Relaxed surfaces of CuGaGeTe4 (I-4)

Miller indices refer to the conventional cell with roughly a = 6.0 Å, c = 11.4 Å. A slab's termination, or an adsorbate's site, needn't be the most stable one. Unless it was free, the lattice is the bulk crystal's, which may come from another functional.

A (100) slab (3 Cu, 3 Ga, 3 Ge and 12 Te atoms), relaxed in r2SCAN+rVV10:
21
Lattice="5.9565 0 0 0 11.5595 0 0 0 23.4287" pbc="T T F"
Te 1.415 7.107 7.062
Te 4.612 10.156 7.158
Ge 0.088 8.544 8.608
Cu 2.635 6.206 9.042
Ga 3.335 11.125 9.12
Te 4.573 1.609 10.096
Te 1.441 4.265 10.066
Te 4.412 7.353 10.321
Te 1.453 10.039 10.395
Cu 0 0.153 11.714
Ge 2.978 2.941 11.714
Ga 0 5.762 11.714
Te 4.504 10.039 13.033
Te 1.545 7.353 13.108
Te 1.383 1.609 13.333
Te 4.516 4.265 13.363
Ga 2.622 11.125 14.309
Cu 3.322 6.206 14.387
Ge 5.869 8.544 14.821
Te 1.345 10.156 16.271
Te 4.541 7.107 16.367

A (100) slab with CO added as an adsorbate (1 C, 6 Cu, 6 Ga, 6 Ge, 1 O and 24 Te atoms), relaxed in r2SCAN+rVV10 with the first 24 atoms held:
44
Lattice="-11.913 0 0 -5.9565 -11.5595 0 0 0 23.4287" pbc="T T F"
Te -10.498 -4.453 5.812
Te -4.541 -4.453 5.812
Te -7.301 -1.403 5.908
Te -1.345 -1.403 5.908
Ge -11.825 -3.016 7.358
Ge -5.869 -3.016 7.358
Cu -9.278 -5.354 7.792
Cu -3.322 -5.354 7.792
Ga -8.578 -0.435 7.87
Ga -2.622 -0.435 7.87
Te -13.296 -9.95 8.846
Te -7.34 -9.95 8.846
Te -10.472 -7.295 8.816
Te -4.516 -7.295 8.816
Te -13.458 -4.206 9.071
Te -7.501 -4.206 9.071
Te -10.46 -1.521 9.145
Te -4.504 -1.521 9.145
Cu -11.913 -11.406 10.464
Cu -5.956 -11.406 10.464
Ge -14.891 -8.618 10.464
Ge -8.935 -8.618 10.464
Ga -11.913 -5.797 10.464
Ga -5.956 -5.797 10.464
Te -7.395 -1.534 11.777
Te -1.48 -1.52 11.752
Te -4.339 -4.265 11.871
Te -10.37 -4.216 11.854
Te -16.47 -9.977 12.084
Te -10.535 -9.938 12.082
Te -13.391 -7.255 12.103
Te -7.39 -7.302 12.112
Cu -8.589 -5.362 13.132
Ga -9.3 -0.485 13.061
Ga -3.339 -0.423 13.055
Cu -3.091 -5.779 13.526
Ge -12.058 -3.052 13.526
Ge -6.008 -3.041 13.531
C -4.111 -6.88 14.579
Te -10.624 -1.453 14.996
Te -4.627 -1.4 15.002
Te -13.4 -4.495 15.056
Te -7.346 -4.454 15.092
O -4.674 -7.564 15.29

A (100) slab (6 Cu, 6 Ga, 6 Ge and 24 Te atoms), relaxed in r2SCAN+rVV10 with the first 24 atoms held:
42
Lattice="-11.913 0 0 -5.9565 -11.5595 0 0 0 23.4287" pbc="T T F"
Te -10.498 -4.453 5.812
Te -4.541 -4.453 5.812
Te -7.301 -1.403 5.908
Te -1.345 -1.403 5.908
Ge -11.825 -3.016 7.358
Ge -5.869 -3.016 7.358
Cu -9.278 -5.354 7.792
Cu -3.322 -5.354 7.792
Ga -8.578 -0.435 7.87
Ga -2.622 -0.435 7.87
Te -13.296 -9.95 8.846
Te -7.34 -9.95 8.846
Te -10.472 -7.295 8.816
Te -4.516 -7.295 8.816
Te -13.458 -4.206 9.071
Te -7.501 -4.206 9.071
Te -10.46 -1.521 9.145
Te -4.504 -1.521 9.145
Cu -11.913 -11.406 10.464
Cu -5.956 -11.406 10.464
Ge -14.891 -8.618 10.464
Ge -8.935 -8.618 10.464
Ga -11.913 -5.797 10.464
Ga -5.956 -5.797 10.464
Te -7.413 -1.518 11.777
Te -1.45 -1.515 11.779
Te -10.374 -4.204 11.861
Te -4.417 -4.207 11.863
Te -16.489 -9.946 12.082
Te -10.533 -9.946 12.082
Te -13.355 -7.292 12.112
Te -7.396 -7.294 12.111
Ga -3.345 -0.437 13.048
Cu -14.547 -5.354 13.143
Cu -8.591 -5.352 13.134
Ga -9.295 -0.432 13.055
Ge -12.005 -3.012 13.572
Ge -6.054 -3.016 13.569
Te -10.563 -1.409 15.017
Te -4.617 -1.404 15.012
Te -13.337 -4.444 15.122
Te -7.384 -4.446 15.117

A (100) slab (6 Cu, 6 Ga, 6 Ge and 24 Te atoms), relaxed in HSE06+D4 with the first 24 atoms held:
42
Lattice="-11.913 0 0 -5.9565 -11.5595 0 0 0 23.4287" pbc="T T F"
Te -10.498 -4.453 5.812
Te -4.541 -4.453 5.812
Te -7.301 -1.403 5.908
Te -1.345 -1.403 5.908
Ge -11.825 -3.016 7.358
Ge -5.869 -3.016 7.358
Cu -9.278 -5.354 7.792
Cu -3.322 -5.354 7.792
Ga -8.578 -0.435 7.87
Ga -2.622 -0.435 7.87
Te -13.296 -9.95 8.846
Te -7.34 -9.95 8.846
Te -10.472 -7.295 8.816
Te -4.516 -7.295 8.816
Te -13.458 -4.206 9.071
Te -7.501 -4.206 9.071
Te -10.46 -1.521 9.145
Te -4.504 -1.521 9.145
Cu -11.913 -11.406 10.464
Cu -5.956 -11.406 10.464
Ge -14.891 -8.618 10.464
Ge -8.935 -8.618 10.464
Ga -11.913 -5.797 10.464
Ga -5.956 -5.797 10.464
Te -7.418 -1.563 11.732
Te -1.461 -1.563 11.732
Te -10.377 -4.177 11.799
Te -4.42 -4.177 11.799
Te -16.465 -9.942 12.076
Te -10.508 -9.942 12.076
Te -13.346 -7.308 12.084
Te -7.389 -7.308 12.084
Ga -9.273 -0.446 13.005
Ga -3.316 -0.446 13.005
Cu -14.575 -5.351 13.108
Cu -8.618 -5.351 13.108
Ge -11.995 -3.008 13.506
Ge -6.039 -3.008 13.506
Te -10.577 -1.399 14.953
Te -4.62 -1.399 14.953
Te -13.314 -4.417 15.068
Te -7.357 -4.417 15.068

A (100) slab with CO added as an adsorbate (1 C, 6 Cu, 6 Ga, 6 Ge, 1 O and 24 Te atoms), relaxed in HSE06+D4 with the first 24 atoms held:
44
Lattice="-11.913 0 0 -5.9565 -11.5595 0 0 0 23.4287" pbc="T T F"
Te -10.498 -4.453 5.812
Te -4.541 -4.453 5.812
Te -7.301 -1.403 5.908
Te -1.345 -1.403 5.908
Ge -11.825 -3.016 7.358
Ge -5.869 -3.016 7.358
Cu -9.278 -5.354 7.792
Cu -3.322 -5.354 7.792
Ga -8.578 -0.435 7.87
Ga -2.622 -0.435 7.87
Te -13.296 -9.95 8.846
Te -7.34 -9.95 8.846
Te -10.472 -7.295 8.816
Te -4.516 -7.295 8.816
Te -13.458 -4.206 9.071
Te -7.501 -4.206 9.071
Te -10.46 -1.521 9.145
Te -4.504 -1.521 9.145
Cu -11.913 -11.406 10.464
Cu -5.956 -11.406 10.464
Ge -14.891 -8.618 10.464
Ge -8.935 -8.618 10.464
Ga -11.913 -5.797 10.464
Ga -5.956 -5.797 10.464
Te -7.422 -1.572 11.709
Te -1.495 -1.569 11.685
Te -10.38 -4.188 11.791
Te -4.35 -4.225 11.803
Te -16.459 -9.955 12.079
Te -10.517 -9.922 12.075
Te -13.381 -7.266 12.076
Te -7.394 -7.301 12.082
Ga -9.298 -0.49 12.99
Ga -3.318 -0.427 12.984
Cu -8.614 -5.336 13.113
Ge -6.006 -3.016 13.449
Cu -3.07 -5.713 13.471
Ge -12.062 -3.049 13.45
C -4.134 -6.839 14.519
Te -10.628 -1.464 14.915
Te -4.628 -1.389 14.918
Te -13.378 -4.444 15.022
Te -7.308 -4.411 15.042
O -4.689 -7.54 15.204
